Relaxed surfaces of RuB2 (P63/mmc)

Miller indices refer to the conventional cell with roughly a = 2.9 Å, c = 7.2 Å. A slab's termination, or an adsorbate's site, needn't be the most stable one. Unless it was free, the lattice is the bulk crystal's, which may come from another functional.

A (10-10) slab (20 B and 10 Ru atoms), relaxed in r2SCAN:
30
Lattice="2.913 0 0 0 7.2401 0 0 0 25.3518" pbc="T T F"
Ru 1.456 1.81 7.349
B 1.456 4.002 7.351
B 1.456 6.858 7.351
B 0 0.364 7.93
B 0 3.257 7.93
Ru 0 5.43 8.109
B 0 3.987 9.729
B 0 6.873 9.729
Ru 0 1.81 9.757
B 1.456 0.389 10.567
B 1.456 3.231 10.567
Ru 1.456 5.43 10.584
Ru 1.456 1.81 12.248
B 1.456 4 12.256
B 1.456 6.86 12.256
B 0 0.38 13.096
B 0 3.24 13.096
Ru 0 5.43 13.104
Ru 0 1.81 14.768
B 0 4.009 14.785
B 0 6.851 14.785
B 1.456 0.367 15.623
B 1.456 3.253 15.623
Ru 1.456 5.43 15.595
Ru 1.456 1.81 17.243
B 1.456 3.984 17.422
B 1.456 6.877 17.422
B 0 0.382 18.001
B 0 3.238 18.001
Ru 0 5.43 18.003

A (10-11) slab (20 B and 10 Ru atoms), relaxed in r2SCAN with the first 11 atoms held:
30
Lattice="2.913 0 0 1.4565 7.667 0 0 0 25.9342" pbc="T T F"
B 1.456 1.842 11.035
B 2.913 0.844 11.577
B 1.456 4.54 11.974
Ru 2.913 2.914 12.299
Ru 1.456 6.609 12.696
B 2.913 4.984 13.02
B 2.913 1.012 13.417
B 1.456 0.014 13.96
B 2.913 3.709 14.357
Ru 1.456 2.084 14.681
Ru 2.913 5.779 15.078
B 1.456 6.062 7.341
Ru 2.913 4.605 7.696
B 2.913 6.676 8.046
Ru 2.913 0.555 8.078
B 2.913 2.653 8.608
B 1.456 1.705 9.165
B 2.913 5.363 9.591
Ru 1.456 3.728 9.976
Ru 2.913 7.43 10.342
B 1.456 5.821 10.628
B 1.456 4.141 15.437
B 1.456 0.192 15.787
B 1.456 6.873 16.375
Ru 2.913 1.259 16.979
B 1.456 2.828 16.955
Ru 1.456 4.932 17.398
B 2.913 3.405 17.684
B 1.456 7.058 18.239
B 2.913 6.479 18.405

A (20-21) slab (36 B and 18 Ru atoms), relaxed in r2SCAN with the first 20 atoms held:
54
Lattice="2.913 0 0 1.4565 14.6983 0 0 0 25.8109" pbc="T T F"
B 2.913 10.498 10.938
B 1.456 6.787 11.145
B 2.913 13.312 11.428
B 1.456 9.601 11.635
Ru 1.456 0.773 11.804
Ru 1.456 11.761 12.011
B 1.456 2.932 12.181
B 1.456 13.92 12.388
B 1.456 5.746 12.671
B 2.913 2.035 12.878
Ru 1.456 7.906 13.047
Ru 2.913 4.195 13.254
B 1.456 10.065 13.423
B 2.913 6.354 13.63
B 1.456 12.879 13.913
B 2.913 9.168 14.121
Ru 2.913 0.34 14.29
Ru 2.913 11.328 14.497
B 2.913 2.499 14.666
B 2.913 13.487 14.873
B 1.456 3.376 7.599
B 2.913 2.852 7.858
B 1.456 6.546 7.876
Ru 1.456 8.761 8.216
Ru 2.913 5.091 8.365
B 2.913 7.232 8.518
B 1.456 10.917 8.591
B 2.913 10.087 9.042
B 1.456 13.726 9.032
Ru 2.913 1.201 9.401
Ru 2.913 12.195 9.578
B 2.913 3.334 9.671
B 2.913 14.373 9.723
B 2.913 6.174 10.174
B 1.456 2.457 10.407
Ru 2.913 8.33 10.594
Ru 1.456 4.623 10.791
B 2.913 5.312 15.162
B 1.456 1.627 15.371
Ru 2.913 7.483 15.476
Ru 1.456 3.777 15.711
B 2.913 9.607 15.966
B 1.456 5.937 16.115
B 2.913 12.445 16.542
B 1.456 8.754 16.646
Ru 2.913 14.613 16.718
Ru 1.456 10.927 16.863
B 1.456 13.085 17.244
B 1.456 2.021 17.263
B 2.913 1.184 17.708
B 1.456 4.872 17.798
Ru 1.456 6.975 17.877
Ru 2.913 3.335 18.09
B 2.913 5.595 18.426

A (21-30) slab (44 B and 22 Ru atoms), relaxed in r2SCAN:
66
Lattice="7.2401 0 0 0 7.707 0 0 0 24.2728" pbc="T T F"
B 3.973 6 7.3
B 6.887 6 7.3
Ru 1.81 5.999 7.417
B 0.342 4.468 7.591
B 3.278 4.468 7.591
Ru 5.43 4.522 7.703
Ru 1.81 1.055 8.309
B 3.986 1.073 8.284
B 6.875 1.073 8.284
B 0.351 7.194 8.369
B 3.269 7.194 8.369
Ru 5.43 7.186 8.525
Ru 1.81 3.816 9.105
B 3.988 3.832 9.096
B 6.872 3.832 9.096
B 0.38 2.208 9.41
B 3.24 2.208 9.41
Ru 5.43 2.201 9.439
Ru 1.81 6.612 10.095
B 3.992 6.604 10.06
B 6.868 6.604 10.06
Ru 5.43 4.934 10.422
B 0.387 4.956 10.372
B 3.233 4.956 10.372
B 3.999 1.648 11.024
B 6.861 1.648 11.024
Ru 1.81 1.668 11.044
B 0.384 0.001 11.34
B 3.236 0.001 11.34
Ru 5.43 7.695 11.341
Ru 1.81 4.408 11.968
B 3.998 4.402 11.976
B 6.862 4.402 11.976
Ru 5.43 2.749 12.305
B 0.378 2.754 12.296
B 3.242 2.754 12.296
Ru 1.81 7.168 12.932
B 4.004 7.155 12.932
B 6.856 7.155 12.932
B 0.379 5.508 13.249
B 3.241 5.508 13.249
Ru 5.43 5.489 13.229
Ru 1.81 2.222 13.851
B 4.007 2.201 13.901
B 6.853 2.201 13.901
Ru 5.43 0.545 14.177
B 0.372 0.552 14.213
B 3.248 0.552 14.213
Ru 1.81 4.956 14.833
B 4 4.948 14.863
B 6.86 4.948 14.863
B 0.368 3.325 15.176
B 3.252 3.325 15.176
Ru 5.43 3.34 15.168
Ru 1.81 7.678 15.748
B 3.971 7.67 15.904
B 6.889 7.67 15.904
B 0.366 6.084 15.989
B 3.254 6.084 15.989
Ru 5.43 6.102 15.964
Ru 1.81 2.635 16.57
B 3.962 2.689 16.682
B 6.898 2.689 16.682
Ru 5.43 1.157 16.855
B 0.353 1.156 16.973
B 3.267 1.156 16.973
